Relaxed surfaces of SrCaS2 (R-3m)

Miller indices refer to the conventional cell with roughly a = 4.2 Å, c = 20.3 Å. A slab's termination, or an adsorbate's site, needn't be the most stable one. Unless it was free, the lattice is the bulk crystal's, which may come from another functional.

A (10-14) slab (5 Ca, 10 S and 5 Sr atoms), relaxed in r2SCAN:
20
Lattice="4.1492 0 0 0 8.3052 0 0 0 27.2444" pbc="T T F"
Sr 2.075 2.075 7.746
S 0 4.245 7.69
S 0 8.235 7.777
Ca 2.075 6.251 7.876
Ca 0 0.015 10.661
S 2.075 2.007 10.71
Sr 0 4.149 10.673
S 2.075 6.312 10.657
S 0 0.084 13.568
Ca 2.075 2.08 13.622
Sr 2.075 6.232 13.622
S 0 4.076 13.677
S 2.075 2.153 16.534
Sr 0 0.01 16.572
Ca 0 4.144 16.583
S 2.075 6.153 16.587
Ca 2.075 6.213 19.369
Sr 2.075 2.084 19.498
S 0 4.229 19.468
S 0 8.219 19.554
